Relaxed structures: P63/mmc Sm(0001) on Fm-3m CaS(100)

15 cells of Sm(0001) on 10 of CaS(100), with [25-70] along [01-2]; the film is strained by −1.0% and −4.7% in the plane and +1.8% along its normal. The learned potential PET-MAD placed the film on the substrate, for up to three pairs of terminations. DFT then relaxed up to 6 Å on each side of the interface, with the rest of the substrate held and the rest of the film rigid, and the same atoms of each slab alone.

The strained slab of P63/mmc Sm(0001) alone (Sm60), relaxed in r2SCAN+rVV10:
60
Lattice="4.0193 12.0579 0 -12.0579 4.0193 0 0 0 22.4" pbc="T T F"
Sm -1.564 1.141 6.83
Sm 0.312 4.088 6.829
Sm -3.172 4.355 6.829
Sm -6.655 4.624 6.833
Sm -10.137 4.892 6.831
Sm 2.187 7.037 6.824
Sm -1.295 7.303 6.832
Sm -4.778 7.57 6.833
Sm -8.262 7.839 6.827
Sm 0.579 10.253 6.833
Sm -2.903 10.517 6.829
Sm -6.388 10.787 6.835
Sm -1.028 13.465 6.831
Sm -4.511 13.734 6.826
Sm -7.994 14.003 6.834
Sm 0.277 2.064 9.65
Sm -3.206 2.33 9.65
Sm -1.331 5.278 9.65
Sm 0.546 8.226 9.649
Sm -9.905 9.031 9.647
Sm -4.546 11.71 9.649
Sm -6.69 2.599 9.651
Sm -4.814 5.546 9.652
Sm -8.298 5.816 9.651
Sm -2.938 8.494 9.651
Sm -6.421 8.761 9.652
Sm 2.421 11.175 9.652
Sm -1.064 11.441 9.651
Sm -8.031 11.977 9.652
Sm -6.152 14.924 9.65
Sm -1.55 1.149 12.671
Sm 0.325 4.096 12.671
Sm -3.158 4.364 12.671
Sm -6.641 4.632 12.671
Sm -10.125 4.9 12.671
Sm 2.201 7.044 12.671
Sm -1.282 7.312 12.671
Sm -4.766 7.58 12.671
Sm -8.249 7.848 12.671
Sm 0.593 10.259 12.671
Sm -2.89 10.527 12.671
Sm -6.373 10.795 12.671
Sm -1.014 13.475 12.671
Sm -4.498 13.743 12.671
Sm -7.981 14.011 12.671
Sm -1.515 3.168 15.512
Sm -4.998 3.436 15.512
Sm -8.482 3.704 15.512
Sm 0.361 6.115 15.512
Sm -3.123 6.383 15.512
Sm -6.606 6.651 15.512
Sm -10.089 6.919 15.512
Sm 2.236 9.063 15.512
Sm -1.247 9.331 15.512
Sm -4.73 9.599 15.512
Sm -8.214 9.867 15.512
Sm 0.629 12.278 15.512
Sm -2.855 12.546 15.512
Sm -6.338 12.814 15.512
Sm -7.946 16.03 15.512
